Relaxed crystal structures

Sn2IF3 (Cmcm), relaxed in r2SCAN:
{"group": "Cmcm", "cell": {"a": 4.311, "b": 14.171, "c": 9.055}, "sites": [["Sn", "8f", 0, 0.1416, 0.0382], ["I", "4c", 0, 0.4987, 0.25], ["F", "4c", 0, 0.2077, 0.25], ["F", "8f", 0, 0.2901, 0.5399]]}

PbIF (P4/nmm), relaxed in r2SCAN:
{"group": "P4/nmm", "origin": 2, "cell": {"a": 4.216, "c": 9.36}, "sites": [["Pb", "2c", 0.25, 0.25, 0.1543], ["I", "2c", 0.25, 0.25, 0.6757], ["F", "2a", 0.75, 0.25, 0]]}

ThSnF6 (P3), relaxed in r2SCAN:
{"group": "P3", "cell": {"a": 6.434, "c": 3.824}, "sites": [["Th", "1b", "1/3", "2/3", 0.25], ["Sn", "1c", "2/3", "1/3", 0.654], ["F", "3d", 0.4179, 0.3558, 0.2716], ["F", "3d", 0.5813, 0.7032, 0.7529]]}

ThIF3 (P-6m2), relaxed in r2SCAN:
{"group": "P-6m2", "cell": {"a": 5.832, "c": 3.677}, "sites": [["Th", "1a", 0, 0, 0], ["I", "1e", "2/3", "1/3", 0], ["F", "3k", 0.1452, 0.8548, 0.5]]}

Pb2SnF6 (P3), relaxed in r2SCAN:
{"group": "P3", "cell": {"a": 6.486, "c": 4.079}, "sites": [["Sn", "1a", 0, 0, 0.35], ["Pb", "1b", "1/3", "2/3", 0.0791], ["Pb", "1c", "2/3", "1/3", 0.7851], ["F", "3d", 0.2584, 0.0124, 0.0075], ["F", "3d", 0.5701, -0.0141, 0.4636]]}

ThSnF6 (P2), relaxed in r2SCAN:
{"group": "P2", "cell": {"a": 5.301, "b": 4.054, "c": 6.221, "beta": 93.04}, "sites": [["Th", "1a", 0, 0, 0], ["Sn", "1d", 0.5, 0.2914, 0.5], ["F", "2e", 0.1982, 0.0066, 0.3418], ["F", "2e", 0.2249, 0.5029, 0.0587], ["F", "2e", 0.3185, 0.024, 0.7633]]}

PbSnF4 (P21), relaxed in r2SCAN:
{"group": "P2_1", "cell": {"a": 5.426, "b": 4.598, "c": 8.17, "beta": 88.65}, "sites": [["Pb", "2a", 0.2519, 0.25, 0.1201], ["Sn", "2a", 0.7672, 0.6481, 0.3767], ["F", "2a", 0.8454, 0.3448, 0.0262], ["F", "2a", 0.3612, 0.4418, 0.4476], ["F", "2a", 0.447, 0.3491, 0.805], ["F", "2a", 0.9713, 0.4971, 0.6822]]}

PbSnF4 (P21/m), relaxed in r2SCAN:
{"group": "P2_1/m", "cell": {"a": 6.09, "b": 3.991, "c": 8.203, "beta": 89.05}, "sites": [["Pb", "2e", 0.2567, 0.25, 0.1016], ["Sn", "2e", 0.7486, 0.25, 0.4042], ["F", "2e", 0.8626, 0.25, 0.0315], ["F", "2e", 0.3707, 0.25, 0.4827], ["F", "2e", 0.4605, 0.25, 0.8644], ["F", "2e", 0.9186, 0.25, 0.6229]]}

PbIF (Pnma), relaxed in r2SCAN:
{"group": "Pnma", "cell": {"a": 7.642, "b": 4.279, "c": 10.227}, "sites": [["Pb", "4c", 0.191, 0.25, 0.0818], ["F", "4c", 0.8917, 0.25, 0.0193], ["I", "4c", 0.4542, 0.25, 0.8248]]}

Pb2IF3 (C2), relaxed in r2SCAN:
{"group": "C2", "cell": {"a": 7.683, "b": 4.665, "c": 7.57, "beta": 90.3}, "sites": [["Pb", "4c", 0.1507, 0, 0.316], ["I", "2a", 0, 0.57, 0], ["F", "2b", 0, 0.6706, 0.5], ["F", "4c", 0.1643, 0.1139, 0.6267]]}

Pb2IF3 (Cmcm), relaxed in r2SCAN:
{"group": "Cmcm", "cell": {"a": 4.41, "b": 14.537, "c": 9.223}, "sites": [["Pb", "8f", 0, 0.1403, 0.0316], ["I", "4c", 0, 0.4916, 0.25], ["F", "4c", 0, 0.2054, 0.25], ["F", "8f", 0, 0.2937, 0.5382]]}

Pb2SnIF5 (Cm), relaxed in r2SCAN:
{"group": "Cm", "cell": {"a": 6.1, "b": 6.021, "c": 9.869, "beta": 90.98}, "sites": [["Pb", "2a", 0, 0, 0], ["Pb", "2a", 0.4492, 0, 0.7162], ["Sn", "2a", 0.022, 0, 0.4507], ["I", "2a", 0.5263, 0, 0.1714], ["F", "2a", 0.056, 0, 0.67], ["F", "4b", 0.2657, 0.2483, 0.8687], ["F", "4b", 0.2914, 0.2495, 0.5256]]}

Pb3IF5 (Cm), relaxed in PBE:
{"group": "Cm", "cell": {"a": 6.511, "b": 6.177, "c": 9.996, "beta": 90.42}, "sites": [["Pb", "2a", 0, 0, 0], ["Pb", "2a", 0.4261, 0, 0.7255], ["Pb", "2a", 0.0301, 0, 0.4557], ["I", "2a", 0.5947, 0, 0.2079], ["F", "2a", 0.0691, 0, 0.7042], ["F", "4b", 0.2835, 0.246, 0.8949], ["F", "4b", 0.3055, 0.2387, 0.5407]]}

PbSn2IF5 (Cm), relaxed in PBE:
{"group": "Cm", "cell": {"a": 6.617, "b": 6.113, "c": 10.113, "beta": 92.24}, "sites": [["Sn", "2a", 0, 0, 0], ["Pb", "2a", 0.4894, 0, 0.7214], ["Sn", "2a", 0.084, 0, 0.4586], ["I", "2a", 0.6343, 0, 0.1701], ["F", "2a", 0.1377, 0, 0.6728], ["F", "4b", 0.3415, 0.2675, 0.8693], ["F", "4b", 0.3764, 0.2451, 0.5272]]}

Pb2SnF6 (Imm2), relaxed in PBE:
{"group": "Imm2", "cell": {"a": 5.948, "b": 12.734, "c": 4.287}, "sites": [["Pb", "4d", 0, 0.3305, 0], ["Sn", "2a", 0, 0, 0.0574], ["F", "4c", 0.2435, 0, 0.4577], ["F", "8e", 0.2485, 0.1687, 0.0113]]}

Pb2SnF6 (Imm2), relaxed in r2SCAN:
{"group": "Imm2", "cell": {"a": 5.823, "b": 12.63, "c": 4.271}, "sites": [["Pb", "4d", 0, 0.33, 0], ["Sn", "2a", 0, 0, 0.0508], ["F", "4c", 0.2413, 0, 0.433], ["F", "8e", 0.2482, 0.1714, 0.0182]]}
